Relaxed structures from a DFT study of Sc at the Σ9 (114)[1-10] symmetric tilt grain boundary in bcc Mo

They can include metastable forms and reference structures, such as a clean host or a free molecule. Learned potentials proposed many of the starting structures, and made any amorphous part.

A periodic cell (143 Mo and 1 Sc atoms), relaxed in r2SCAN with the first 20 atoms held:
144
Lattice="8.9117 0 0 0 9.4523 0 0 0 27.2938" pbc="T T T"
Mo 1.114 3.699 0.082
Mo 5.57 3.699 0.082
Mo 3.342 8.425 0.082
Mo 7.798 8.425 0.082
Mo 1.114 1.07 0.304
Mo 5.57 1.07 0.304
Mo 3.342 5.796 0.304
Mo 7.798 5.796 0.304
Mo 3.342 3.192 1.466
Mo 7.798 3.192 1.466
Mo 1.114 7.918 1.466
Mo 5.57 7.918 1.466
Mo 3.342 0.528 25.355
Mo 7.798 0.528 25.355
Mo 1.114 5.255 25.355
Mo 5.57 5.255 25.355
Mo 3.342 3.078 26.033
Mo 7.798 3.078 26.033
Mo 1.114 7.804 26.033
Mo 5.57 7.804 26.033
Mo 3.343 0.625 2.087
Mo 7.799 0.625 2.087
Mo 1.114 5.351 2.086
Mo 5.57 5.351 2.086
Mo 1.116 2.661 2.86
Mo 5.572 2.661 2.859
Mo 3.344 7.386 2.857
Mo 7.799 7.386 2.858
Mo 1.116 0.06 3.552
Mo 5.571 0.06 3.554
Mo 3.344 4.787 3.557
Mo 7.799 4.786 3.557
Mo 3.343 2.129 4.346
Mo 7.799 2.129 4.346
Mo 1.115 6.854 4.347
Mo 5.571 6.854 4.346
Mo 1.116 4.254 5.046
Mo 5.571 4.253 5.046
Mo 3.344 8.979 5.045
Mo 7.799 8.979 5.045
Mo 1.116 1.622 5.809
Mo 5.572 1.624 5.807
Mo 3.344 6.348 5.808
Mo 7.799 6.348 5.808
Mo 3.343 3.732 6.525
Mo 7.8 3.732 6.525
Mo 1.115 8.458 6.517
Mo 5.571 8.46 6.519
Mo 3.343 1.089 7.312
Mo 7.799 1.089 7.312
Mo 1.115 5.81 7.316
Mo 5.571 5.813 7.318
Mo 1.115 3.202 8.019
Mo 5.571 3.202 8.02
Mo 3.341 7.927 8.018
Mo 7.801 7.926 8.018
Mo 1.115 0.581 8.771
Mo 5.571 0.576 8.766
Mo 3.34 5.298 8.774
Mo 7.802 5.298 8.774
Mo 3.345 2.695 9.495
Mo 7.798 2.695 9.495
Mo 1.115 7.415 9.477
Mo 5.571 7.418 9.485
Mo 3.349 0.029 10.263
Mo 7.794 0.029 10.263
Mo 1.115 4.757 10.3
Mo 5.572 4.76 10.294
Mo 1.116 2.147 10.99
Mo 5.572 2.139 10.981
Mo 3.35 6.884 10.983
Mo 7.796 6.884 10.983
Mo 3.388 4.196 11.703
Mo 7.756 4.195 11.704
Mo 1.117 8.892 11.656
Mo 5.572 8.921 11.693
Mo 3.339 1.603 12.373
Mo 7.807 1.601 12.373
Mo 1.117 6.384 12.381
Mo 5.573 6.396 12.377
Mo 1.119 0.843 13.721
Mo 5.572 1.008 13.722
Sc 1.116 3.654 13.741
Mo 3.365 5.785 13.739
Mo 7.782 5.785 13.739
Mo 5.567 3.641 13.862
Mo 3.381 8.376 13.981
Mo 7.755 8.377 13.984
Mo 3.332 1.534 15.108
Mo 7.809 1.533 15.107
Mo 1.115 6.293 15.134
Mo 5.571 6.295 15.122
Mo 3.386 4.122 15.776
Mo 7.755 4.121 15.775
Mo 1.114 8.807 15.791
Mo 5.569 8.836 15.76
Mo 1.115 2.072 16.498
Mo 5.57 2.053 16.508
Mo 3.348 6.787 16.535
Mo 7.791 6.787 16.535
Mo 1.114 4.664 17.207
Mo 5.57 4.661 17.202
Mo 3.346 9.394 17.218
Mo 7.794 9.394 17.219
Mo 3.345 2.598 18.005
Mo 7.796 2.599 18.005
Mo 1.115 7.324 18.02
Mo 5.571 7.321 18.014
Mo 1.114 0.483 18.704
Mo 5.57 0.476 18.711
Mo 3.337 5.2 18.722
Mo 7.804 5.201 18.722
Mo 1.115 3.098 19.47
Mo 5.571 3.099 19.467
Mo 3.34 7.829 19.477
Mo 7.801 7.829 19.477
Mo 3.343 0.991 20.183
Mo 7.798 0.991 20.183
Mo 1.114 5.713 20.184
Mo 5.571 5.713 20.179
Mo 3.343 3.632 20.978
Mo 7.799 3.632 20.978
Mo 1.115 8.36 20.981
Mo 5.571 8.362 20.979
Mo 1.114 1.519 21.681
Mo 5.57 1.52 21.683
Mo 3.344 6.247 21.689
Mo 7.798 6.247 21.69
Mo 1.115 4.143 22.435
Mo 5.571 4.142 22.436
Mo 3.343 8.87 22.436
Mo 7.798 8.87 22.436
Mo 3.342 2.022 23.152
Mo 7.798 2.022 23.152
Mo 1.114 6.747 23.152
Mo 5.57 6.748 23.151
Mo 3.342 4.682 23.941
Mo 7.799 4.682 23.941
Mo 1.115 9.408 23.943
Mo 5.571 9.408 23.94
Mo 1.115 2.558 24.65
Mo 5.571 2.558 24.651
Mo 3.344 7.284 24.654
Mo 7.798 7.284 24.654

A periodic cell (143 Mo and 1 Sc atoms), relaxed in r2SCAN with the first 20 atoms held:
144
Lattice="8.9117 0 0 0 9.4523 0 0 0 27.2938" pbc="T T T"
Mo 1.114 3.699 0.082
Mo 5.57 3.699 0.082
Mo 3.342 8.425 0.082
Mo 7.798 8.425 0.082
Mo 1.114 1.07 0.304
Mo 5.57 1.07 0.304
Mo 3.342 5.796 0.304
Mo 7.798 5.796 0.304
Mo 3.342 3.192 1.466
Mo 7.798 3.192 1.466
Mo 1.114 7.918 1.466
Mo 5.57 7.918 1.466
Mo 3.342 0.528 25.355
Mo 7.798 0.528 25.355
Mo 1.114 5.255 25.355
Mo 5.57 5.255 25.355
Mo 3.342 3.078 26.033
Mo 7.798 3.078 26.033
Mo 1.114 7.804 26.033
Mo 5.57 7.804 26.033
Mo 3.342 0.627 2.088
Mo 7.798 0.627 2.089
Mo 1.114 5.353 2.085
Mo 5.57 5.354 2.085
Mo 1.115 2.665 2.861
Mo 5.571 2.665 2.861
Mo 3.342 7.39 2.863
Mo 7.798 7.39 2.863
Mo 1.114 0.065 3.555
Mo 5.571 0.065 3.555
Mo 3.343 4.791 3.558
Mo 7.799 4.791 3.558
Mo 3.342 2.135 4.348
Mo 7.798 2.136 4.349
Mo 1.114 6.861 4.347
Mo 5.57 6.861 4.347
Mo 1.115 4.261 5.047
Mo 5.57 4.261 5.048
Mo 3.342 8.985 5.048
Mo 7.798 8.986 5.049
Mo 1.114 1.631 5.81
Mo 5.571 1.631 5.81
Mo 3.342 6.355 5.816
Mo 7.798 6.354 5.819
Mo 3.342 3.742 6.527
Mo 7.798 3.742 6.531
Mo 1.114 8.468 6.522
Mo 5.569 8.467 6.522
Mo 3.342 1.097 7.315
Mo 7.798 1.098 7.317
Mo 1.114 5.827 7.315
Mo 5.569 5.827 7.315
Mo 1.112 3.215 8.018
Mo 5.571 3.215 8.018
Mo 3.341 7.936 8.027
Mo 7.797 7.938 8.027
Mo 1.111 0.585 8.776
Mo 5.57 0.585 8.776
Mo 3.341 5.308 8.787
Mo 7.797 5.307 8.798
Mo 3.341 2.703 9.491
Mo 7.797 2.703 9.503
Mo 1.112 7.432 9.49
Mo 5.57 7.433 9.49
Mo 3.341 0.039 10.268
Mo 7.798 0.051 10.277
Mo 1.108 4.781 10.284
Mo 5.573 4.781 10.285
Mo 1.109 2.165 10.971
Mo 5.573 2.165 10.971
Mo 3.342 6.903 10.998
Mo 7.798 6.93 10.992
Mo 3.341 4.198 11.727
Mo 1.118 8.943 11.715
Mo 5.567 8.942 11.714
Mo 7.797 4.206 11.756
Mo 3.342 1.61 12.361
Mo 7.797 1.652 12.4
Mo 1.13 6.388 12.382
Mo 5.555 6.388 12.382
Mo 1.219 3.71 13.48
Mo 5.459 3.706 13.489
Mo 1.14 1.069 13.724
Mo 5.546 1.066 13.724
Mo 7.798 5.867 13.682
Mo 3.344 5.785 13.771
Mo 3.336 8.4 13.944
Mo 7.798 8.428 13.978
Mo 7.797 1.361 15.119
Mo 3.342 1.579 15.108
Mo 1.098 6.283 15.135
Mo 5.586 6.283 15.135
Sc 7.799 4.011 15.528
Mo 1.141 8.82 15.743
Mo 5.54 8.82 15.745
Mo 3.342 4.12 15.766
Mo 1.114 2.058 16.513
Mo 5.569 2.058 16.512
Mo 3.341 6.794 16.521
Mo 7.797 6.782 16.53
Mo 1.14 4.662 17.239
Mo 5.542 4.662 17.237
Mo 3.341 9.388 17.208
Mo 7.796 9.36 17.222
Mo 3.341 2.581 18.01
Mo 7.797 2.566 18.01
Mo 1.118 7.312 18.011
Mo 5.565 7.312 18.012
Mo 1.12 0.456 18.71
Mo 5.561 0.457 18.71
Mo 3.342 5.187 18.708
Mo 7.797 5.177 18.688
Mo 1.119 3.095 19.465
Mo 5.564 3.095 19.465
Mo 3.341 7.815 19.474
Mo 7.797 7.82 19.48
Mo 3.341 0.983 20.182
Mo 7.797 0.99 20.17
Mo 1.108 5.709 20.194
Mo 5.574 5.709 20.193
Mo 3.342 3.626 20.976
Mo 7.798 3.627 20.979
Mo 1.109 8.357 20.975
Mo 5.574 8.357 20.975
Mo 1.114 1.514 21.679
Mo 5.57 1.514 21.68
Mo 3.341 6.239 21.674
Mo 7.798 6.237 21.673
Mo 1.113 4.139 22.434
Mo 5.572 4.139 22.434
Mo 3.342 8.865 22.436
Mo 7.798 8.865 22.438
Mo 3.342 2.018 23.15
Mo 7.798 2.018 23.146
Mo 1.113 6.743 23.156
Mo 5.571 6.743 23.157
Mo 3.343 4.678 23.943
Mo 7.799 4.677 23.942
Mo 1.115 9.406 23.939
Mo 5.57 9.406 23.938
Mo 3.343 7.281 24.649
Mo 7.798 7.281 24.643
Mo 1.115 2.555 24.651
Mo 5.571 2.555 24.652

A periodic cell (144 Mo and 1 Sc atoms), relaxed in r2SCAN with the first 20 atoms held:
145
Lattice="8.9117 0 0 0 9.4523 0 0 0 27.2938" pbc="T T T"
Mo 1.114 3.699 0.082
Mo 5.57 3.699 0.082
Mo 3.342 8.425 0.082
Mo 7.798 8.425 0.082
Mo 1.114 1.07 0.304
Mo 5.57 1.07 0.304
Mo 3.342 5.796 0.304
Mo 7.798 5.796 0.304
Mo 3.342 3.192 1.466
Mo 7.798 3.192 1.466
Mo 1.114 7.918 1.466
Mo 5.57 7.918 1.466
Mo 3.342 0.528 25.355
Mo 7.798 0.528 25.355
Mo 1.114 5.255 25.355
Mo 5.57 5.255 25.355
Mo 3.342 3.078 26.033
Mo 7.798 3.078 26.033
Mo 1.114 7.804 26.033
Mo 5.57 7.804 26.033
Mo 3.342 0.622 2.069
Mo 7.798 0.623 2.068
Mo 1.115 5.348 2.075
Mo 5.57 5.349 2.074
Mo 1.116 2.653 2.836
Mo 5.571 2.653 2.836
Mo 3.343 7.379 2.843
Mo 7.799 7.38 2.841
Mo 1.116 0.054 3.537
Mo 5.571 0.053 3.536
Mo 3.344 4.779 3.537
Mo 7.799 4.781 3.532
Mo 3.343 2.118 4.323
Mo 7.798 2.121 4.316
Mo 1.117 6.847 4.321
Mo 5.569 6.846 4.321
Mo 1.117 4.243 5.018
Mo 5.57 4.243 5.018
Mo 3.343 8.969 5.018
Mo 7.799 8.972 5.011
Mo 1.118 1.613 5.767
Mo 5.569 1.613 5.766
Mo 3.344 6.338 5.782
Mo 7.8 6.336 5.771
Mo 3.343 3.719 6.49
Mo 7.799 3.721 6.476
Mo 1.117 8.444 6.488
Mo 5.571 8.444 6.488
Mo 3.343 1.075 7.277
Mo 7.8 1.079 7.253
Mo 1.119 5.802 7.268
Mo 5.567 5.802 7.267
Mo 1.12 3.186 7.977
Mo 5.567 3.186 7.976
Mo 3.344 7.912 7.981
Mo 7.8 7.908 7.952
Mo 1.117 0.567 8.698
Mo 5.57 0.567 8.697
Mo 3.344 5.285 8.746
Mo 7.799 5.285 8.709
Mo 7.8 2.679 9.414
Mo 1.119 7.375 9.432
Mo 5.569 7.375 9.431
Mo 3.344 2.668 9.454
Mo 3.344 0.017 10.239
Mo 7.801 0.035 10.19
Mo 1.134 4.725 10.194
Mo 5.555 4.726 10.194
Mo 1.125 2.159 10.938
Mo 5.565 2.159 10.936
Mo 7.801 6.837 10.911
Mo 3.344 6.868 10.992
Mo 1.041 8.955 11.519
Mo 5.649 8.955 11.516
Mo 7.801 4.143 11.587
Mo 3.345 4.168 11.707
Mo 7.801 1.686 12.324
Mo 1.053 6.205 12.313
Mo 5.638 6.204 12.312
Mo 3.346 1.597 12.359
Mo 1.06 1.151 13.743
Mo 5.629 1.152 13.741
Mo 7.801 5.468 13.699
Mo 3.345 5.773 13.723
Mo 2.144 8.288 13.713
Mo 4.551 8.287 13.707
Sc 7.8 8.345 13.734
Mo 1.162 3.665 14.06
Mo 5.522 3.664 14.062
Mo 3.342 1.489 15.139
Mo 7.797 1.611 15.176
Mo 1.053 6.204 15.181
Mo 5.631 6.206 15.181
Mo 3.342 4.102 15.758
Mo 7.797 4.08 15.871
Mo 1.044 8.887 15.957
Mo 5.64 8.887 15.957
Mo 3.342 6.814 16.484
Mo 1.125 2.07 16.577
Mo 5.56 2.07 16.577
Mo 7.798 6.775 16.565
Mo 1.13 4.655 17.271
Mo 5.554 4.655 17.271
Mo 3.342 9.389 17.269
Mo 7.798 9.408 17.302
Mo 3.342 2.585 18.035
Mo 7.798 2.599 18.072
Mo 1.117 7.298 18.069
Mo 5.568 7.3 18.071
Mo 3.342 5.201 18.726
Mo 1.113 0.485 18.798
Mo 5.573 0.485 18.798
Mo 7.798 5.198 18.762
Mo 1.118 3.103 19.513
Mo 5.566 3.103 19.513
Mo 3.343 7.823 19.5
Mo 7.799 7.817 19.524
Mo 3.342 0.989 20.22
Mo 7.798 0.992 20.238
Mo 1.12 5.718 20.22
Mo 5.565 5.718 20.22
Mo 3.343 3.633 21
Mo 7.799 3.635 21.012
Mo 1.116 8.355 21.014
Mo 5.569 8.355 21.014
Mo 1.118 1.525 21.724
Mo 5.567 1.525 21.725
Mo 3.342 6.243 21.706
Mo 7.798 6.241 21.715
Mo 1.116 4.144 22.458
Mo 5.568 4.143 22.458
Mo 3.343 8.866 22.457
Mo 7.798 8.868 22.462
Mo 3.342 2.021 23.17
Mo 7.799 2.023 23.177
Mo 1.115 6.748 23.173
Mo 5.569 6.748 23.173
Mo 3.343 4.68 23.954
Mo 7.798 4.683 23.959
Mo 1.115 9.407 23.959
Mo 5.571 9.408 23.959
Mo 1.115 2.556 24.671
Mo 5.571 2.557 24.671
Mo 3.343 7.282 24.663
Mo 7.798 7.282 24.666

A periodic cell (144 Mo atoms), relaxed in r2SCAN with the first 20 atoms held:
144
Lattice="8.9117 0 0 0 9.4523 0 0 0 27.2938" pbc="T T T"
Mo 1.114 3.699 0.082
Mo 5.57 3.699 0.082
Mo 3.342 8.425 0.082
Mo 7.798 8.425 0.082
Mo 1.114 1.07 0.304
Mo 5.57 1.07 0.304
Mo 3.342 5.796 0.304
Mo 7.798 5.796 0.304
Mo 3.342 3.192 1.466
Mo 7.798 3.192 1.466
Mo 1.114 7.918 1.466
Mo 5.57 7.918 1.466
Mo 3.342 0.528 25.355
Mo 7.798 0.528 25.355
Mo 1.114 5.255 25.355
Mo 5.57 5.255 25.355
Mo 3.342 3.078 26.033
Mo 7.798 3.078 26.033
Mo 1.114 7.804 26.033
Mo 5.57 7.804 26.033
Mo 3.342 0.623 2.075
Mo 7.798 0.623 2.072
Mo 1.115 5.348 2.08
Mo 5.569 5.349 2.08
Mo 1.113 2.654 2.844
Mo 5.571 2.654 2.844
Mo 7.798 7.38 2.849
Mo 3.342 7.379 2.852
Mo 1.115 0.054 3.542
Mo 5.57 0.053 3.542
Mo 3.343 4.777 3.547
Mo 7.798 4.781 3.544
Mo 3.342 2.118 4.332
Mo 7.798 2.123 4.325
Mo 1.115 6.845 4.33
Mo 5.568 6.845 4.33
Mo 1.115 4.242 5.03
Mo 5.57 4.242 5.03
Mo 3.342 8.967 5.027
Mo 7.797 8.971 5.019
Mo 1.118 1.612 5.782
Mo 5.565 1.612 5.782
Mo 3.342 6.332 5.799
Mo 7.798 6.329 5.79
Mo 3.341 3.716 6.51
Mo 7.797 3.717 6.498
Mo 1.117 8.442 6.497
Mo 5.567 8.443 6.497
Mo 3.342 1.074 7.293
Mo 7.798 1.085 7.264
Mo 1.116 5.797 7.287
Mo 5.567 5.798 7.286
Mo 1.116 3.189 7.998
Mo 5.566 3.189 7.998
Mo 3.341 7.912 7.992
Mo 7.798 7.909 7.959
Mo 1.115 0.567 8.714
Mo 5.568 0.566 8.714
Mo 3.341 5.276 8.775
Mo 7.797 5.268 8.756
Mo 1.119 7.378 9.444
Mo 5.564 7.378 9.444
Mo 3.342 2.663 9.48
Mo 7.798 2.685 9.455
Mo 7.8 0.042 10.171
Mo 1.117 4.711 10.233
Mo 5.566 4.712 10.233
Mo 3.342 0.013 10.266
Mo 7.798 6.846 10.892
Mo 1.101 2.146 10.952
Mo 5.583 2.148 10.952
Mo 3.342 6.872 10.998
Mo 0.989 8.935 11.547
Mo 5.701 8.937 11.544
Mo 3.341 4.137 11.736
Mo 7.798 4.205 11.83
Mo 7.798 1.682 12.339
Mo 1.082 6.221 12.294
Mo 5.602 6.215 12.293
Mo 3.342 1.563 12.372
Mo 1.041 1.115 13.741
Mo 5.644 1.115 13.74
Mo 3.34 5.771 13.738
Mo 7.798 6.072 13.739
Mo 2.151 8.285 13.741
Mo 4.535 8.281 13.722
Mo 1.05 3.714 13.867
Mo 5.627 3.714 13.879
Mo 3.34 1.501 15.111
Mo 7.795 1.612 15.159
Mo 1.081 6.197 15.206
Mo 5.596 6.201 15.205
Mo 7.794 4.146 15.646
Mo 3.338 4.086 15.731
Mo 0.982 8.879 15.937
Mo 5.69 8.88 15.935
Mo 1.1 2.078 16.541
Mo 5.578 2.078 16.54
Mo 3.339 6.819 16.492
Mo 7.795 6.792 16.592
Mo 1.114 4.647 17.245
Mo 5.563 4.647 17.242
Mo 3.339 9.398 17.229
Mo 7.793 9.423 17.324
Mo 3.339 2.594 18.006
Mo 7.795 2.61 18.042
Mo 1.116 7.31 18.056
Mo 5.561 7.31 18.056
Mo 3.339 5.2 18.707
Mo 7.794 5.19 18.726
Mo 1.115 0.492 18.78
Mo 5.565 0.493 18.781
Mo 1.115 3.11 19.489
Mo 5.564 3.11 19.488
Mo 3.34 7.83 19.492
Mo 7.795 7.826 19.525
Mo 3.34 0.995 20.2
Mo 7.796 1.005 20.228
Mo 1.115 5.717 20.204
Mo 5.565 5.718 20.204
Mo 3.341 3.635 20.983
Mo 7.797 3.637 20.997
Mo 1.115 8.36 21.003
Mo 5.565 8.36 21.003
Mo 1.117 1.527 21.709
Mo 5.565 1.527 21.71
Mo 3.34 6.243 21.69
Mo 7.796 6.24 21.7
Mo 1.113 4.145 22.446
Mo 5.568 4.145 22.446
Mo 3.341 8.87 22.45
Mo 7.797 8.871 22.457
Mo 3.341 2.023 23.161
Mo 7.798 2.026 23.168
Mo 1.114 6.747 23.165
Mo 5.567 6.747 23.165
Mo 3.342 4.68 23.947
Mo 7.797 4.684 23.951
Mo 1.115 9.408 23.953
Mo 5.569 9.409 23.954
Mo 1.113 2.558 24.664
Mo 5.571 2.559 24.664
Mo 3.342 7.281 24.656
Mo 7.798 7.284 24.659

A periodic cell (143 Mo and 1 Sc atoms), relaxed in r2SCAN with the first 20 atoms held:
144
Lattice="8.9117 0 0 0 9.4523 0 0 0 27.2938" pbc="T T T"
Mo 1.114 3.699 0.082
Mo 5.57 3.699 0.082
Mo 3.342 8.425 0.082
Mo 7.798 8.425 0.082
Mo 1.114 1.07 0.304
Mo 5.57 1.07 0.304
Mo 3.342 5.796 0.304
Mo 7.798 5.796 0.304
Mo 3.342 3.192 1.466
Mo 7.798 3.192 1.466
Mo 1.114 7.918 1.466
Mo 5.57 7.918 1.466
Mo 3.342 0.528 25.355
Mo 7.798 0.528 25.355
Mo 1.114 5.255 25.355
Mo 5.57 5.255 25.355
Mo 3.342 3.078 26.033
Mo 7.798 3.078 26.033
Mo 1.114 7.804 26.033
Mo 5.57 7.804 26.033
Mo 3.342 0.621 2.088
Mo 7.798 0.622 2.084
Mo 1.115 5.349 2.089
Mo 5.569 5.349 2.089
Mo 1.115 2.655 2.857
Mo 5.571 2.655 2.857
Mo 3.343 7.381 2.862
Mo 7.798 7.38 2.866
Mo 1.115 0.055 3.554
Mo 5.57 0.056 3.554
Mo 3.342 4.779 3.556
Mo 7.799 4.778 3.556
Mo 3.342 2.121 4.347
Mo 1.113 6.846 4.341
Mo 5.57 6.846 4.341
Mo 7.798 2.122 4.351
Mo 1.113 4.244 5.045
Mo 5.571 4.244 5.046
Mo 3.342 8.969 5.045
Mo 7.798 8.97 5.041
Mo 1.115 1.614 5.809
Mo 5.569 1.614 5.81
Mo 3.341 6.333 5.822
Mo 7.798 6.331 5.823
Mo 3.341 3.72 6.528
Mo 7.797 3.72 6.522
Mo 1.11 8.448 6.52
Mo 5.572 8.448 6.519
Mo 3.341 1.073 7.313
Mo 7.796 1.079 7.32
Mo 1.107 5.8 7.302
Mo 5.574 5.8 7.302
Mo 1.116 3.188 8.02
Mo 5.564 3.188 8.02
Mo 3.34 7.904 8.019
Mo 7.796 7.909 8.01
Mo 1.119 0.546 8.763
Mo 5.56 0.546 8.764
Mo 3.34 5.274 8.789
Mo 7.796 5.266 8.811
Mo 3.34 2.663 9.49
Mo 7.796 2.652 9.485
Mo 1.115 7.397 9.482
Mo 5.565 7.398 9.482
Mo 7.796 9.442 10.248
Mo 3.34 0.015 10.277
Mo 1.139 4.746 10.261
Mo 5.541 4.747 10.26
Mo 1.107 2.128 10.978
Mo 5.575 2.127 10.977
Mo 3.342 6.877 10.992
Mo 7.796 6.871 10.983
Mo 3.341 4.179 11.707
Mo 1.142 8.891 11.693
Mo 5.539 8.891 11.695
Sc 7.796 4.075 11.961
Mo 7.798 1.4 12.361
Mo 3.341 1.637 12.381
Mo 1.117 6.364 12.36
Mo 5.566 6.365 12.36
Mo 1.135 1.032 13.725
Mo 5.548 1.034 13.725
Mo 3.341 5.774 13.726
Mo 7.798 5.894 13.773
Mo 3.337 8.386 13.941
Mo 1.197 3.689 14.018
Mo 5.479 3.69 14.021
Mo 7.792 8.417 14.071
Mo 3.339 1.548 15.122
Mo 7.795 1.593 15.084
Mo 1.122 6.293 15.122
Mo 5.556 6.292 15.122
Mo 7.795 4.145 15.714
Mo 3.338 4.124 15.756
Mo 1.113 8.862 15.752
Mo 5.564 8.862 15.751
Mo 1.106 2.086 16.512
Mo 5.572 2.086 16.513
Mo 3.338 6.81 16.523
Mo 7.794 6.825 16.537
Mo 1.105 4.687 17.216
Mo 5.573 4.687 17.217
Mo 3.339 9.411 17.218
Mo 7.795 9.419 17.219
Mo 3.34 2.613 18.008
Mo 7.795 2.615 17.997
Mo 1.111 7.34 18.01
Mo 5.568 7.34 18.01
Mo 1.112 0.49 18.705
Mo 5.567 0.49 18.706
Mo 3.339 5.212 18.709
Mo 7.795 5.211 18.699
Mo 1.111 3.114 19.468
Mo 5.569 3.114 19.468
Mo 3.34 7.84 19.474
Mo 7.796 7.845 19.474
Mo 3.34 1.002 20.184
Mo 7.796 1.004 20.184
Mo 1.113 5.729 20.185
Mo 5.568 5.729 20.185
Mo 3.341 3.644 20.976
Mo 7.797 3.645 20.974
Mo 1.114 8.371 20.977
Mo 5.569 8.371 20.977
Mo 1.112 1.529 21.681
Mo 5.569 1.529 21.682
Mo 3.341 6.255 21.682
Mo 7.797 6.253 21.68
Mo 1.114 4.151 22.434
Mo 5.569 4.151 22.433
Mo 3.341 8.878 22.434
Mo 7.798 8.878 22.435
Mo 3.341 2.028 23.152
Mo 7.798 2.029 23.152
Mo 1.113 6.754 23.152
Mo 5.57 6.755 23.152
Mo 3.342 4.687 23.94
Mo 7.798 4.687 23.94
Mo 1.114 9.412 23.941
Mo 5.571 9.412 23.94
Mo 1.114 2.561 24.648
Mo 5.57 2.561 24.649
Mo 3.342 7.287 24.65
Mo 7.798 7.287 24.651

A periodic cell (143 Mo and 1 Sc atoms), relaxed in r2SCAN with the first 20 atoms held:
144
Lattice="8.9117 0 0 0 9.4523 0 0 0 27.2938" pbc="T T T"
Mo 1.114 3.699 0.082
Mo 5.57 3.699 0.082
Mo 3.342 8.425 0.082
Mo 7.798 8.425 0.082
Mo 1.114 1.07 0.304
Mo 5.57 1.07 0.304
Mo 3.342 5.796 0.304
Mo 7.798 5.796 0.304
Mo 3.342 3.192 1.466
Mo 7.798 3.192 1.466
Mo 1.114 7.918 1.466
Mo 5.57 7.918 1.466
Mo 3.342 0.528 25.355
Mo 7.798 0.528 25.355
Mo 1.114 5.255 25.355
Mo 5.57 5.255 25.355
Mo 3.342 3.078 26.033
Mo 7.798 3.078 26.033
Mo 1.114 7.804 26.033
Mo 5.57 7.804 26.033
Mo 3.342 0.619 2.09
Mo 7.798 0.619 2.09
Mo 1.115 5.345 2.087
Mo 5.57 5.346 2.087
Mo 1.115 2.652 2.86
Mo 5.571 2.652 2.859
Mo 3.343 7.378 2.861
Mo 7.799 7.378 2.861
Mo 1.115 0.049 3.557
Mo 5.571 0.049 3.557
Mo 3.344 4.775 3.557
Mo 7.799 4.775 3.557
Mo 3.343 2.116 4.346
Mo 7.799 2.116 4.346
Mo 1.115 6.841 4.346
Mo 5.571 6.841 4.346
Mo 1.116 4.238 5.046
Mo 5.572 4.237 5.047
Mo 3.344 8.961 5.048
Mo 7.799 8.961 5.048
Mo 1.116 1.602 5.811
Mo 5.571 1.603 5.81
Mo 3.343 6.328 5.816
Mo 7.799 6.328 5.816
Mo 3.343 3.712 6.524
Mo 7.799 3.712 6.524
Mo 1.116 8.437 6.523
Mo 5.571 8.436 6.523
Mo 3.343 1.062 7.312
Mo 7.799 1.062 7.312
Mo 1.115 5.791 7.313
Mo 5.571 5.79 7.314
Mo 1.115 3.177 8.016
Mo 5.571 3.175 8.02
Mo 3.343 7.897 8.028
Mo 7.798 7.896 8.028
Mo 1.114 0.54 8.778
Mo 5.57 0.541 8.776
Mo 3.344 5.268 8.792
Mo 7.797 5.268 8.791
Mo 3.342 2.661 9.486
Mo 7.799 2.662 9.486
Mo 1.115 7.382 9.493
Mo 5.571 7.383 9.492
Mo 1.115 4.733 10.282
Mo 5.571 4.73 10.287
Mo 3.343 9.445 10.268
Mo 7.8 9.445 10.268
Mo 1.115 2.116 10.961
Mo 5.571 2.113 10.978
Mo 3.342 6.853 11
Mo 7.801 6.853 11
Mo 3.345 4.146 11.733
Mo 7.799 4.146 11.733
Mo 1.116 8.879 11.723
Mo 5.572 8.872 11.708
Mo 3.336 1.576 12.344
Mo 7.808 1.575 12.344
Mo 1.117 6.322 12.395
Mo 5.572 6.324 12.389
Mo 1.114 3.664 13.482
Mo 5.571 3.655 13.53
Mo 1.118 0.998 13.713
Mo 5.573 1 13.721
Mo 3.35 5.726 13.765
Mo 7.798 5.725 13.765
Mo 3.352 8.356 13.879
Mo 7.784 8.356 13.88
Mo 3.416 1.582 15.055
Mo 7.727 1.583 15.054
Mo 1.116 6.281 15.125
Mo 5.572 6.288 15.124
Mo 1.115 8.821 15.719
Mo 5.571 8.843 15.746
Mo 3.365 4.139 15.79
Mo 7.777 4.139 15.79
Sc 1.115 2.145 16.4
Mo 5.57 2.1 16.488
Mo 3.353 6.827 16.505
Mo 7.787 6.826 16.505
Mo 5.57 4.71 17.221
Mo 3.331 9.431 17.188
Mo 7.809 9.43 17.188
Mo 1.114 4.767 17.262
Mo 3.375 2.638 18.014
Mo 7.766 2.638 18.014
Mo 1.115 7.337 17.996
Mo 5.571 7.357 17.997
Mo 1.114 0.481 18.732
Mo 5.57 0.492 18.697
Mo 3.35 5.233 18.725
Mo 7.792 5.233 18.725
Mo 1.115 3.111 19.447
Mo 5.571 3.12 19.454
Mo 3.349 7.848 19.467
Mo 7.792 7.848 19.467
Mo 3.348 1.011 20.177
Mo 7.792 1.011 20.176
Mo 1.114 5.748 20.197
Mo 5.57 5.735 20.18
Mo 3.338 3.655 20.985
Mo 7.803 3.656 20.985
Mo 1.114 8.388 20.954
Mo 5.571 8.379 20.971
Mo 1.115 1.542 21.69
Mo 5.571 1.538 21.675
Mo 3.338 6.27 21.685
Mo 7.802 6.271 21.685
Mo 1.115 4.156 22.43
Mo 5.57 4.157 22.427
Mo 3.341 8.887 22.427
Mo 7.8 8.887 22.427
Mo 3.341 2.033 23.149
Mo 7.799 2.033 23.149
Mo 1.115 6.759 23.157
Mo 5.57 6.761 23.15
Mo 3.344 4.69 23.947
Mo 7.798 4.69 23.947
Mo 1.115 9.415 23.93
Mo 5.571 9.417 23.937
Mo 3.343 7.292 24.65
Mo 1.115 2.563 24.653
Mo 5.571 2.561 24.652
Mo 7.798 7.291 24.65
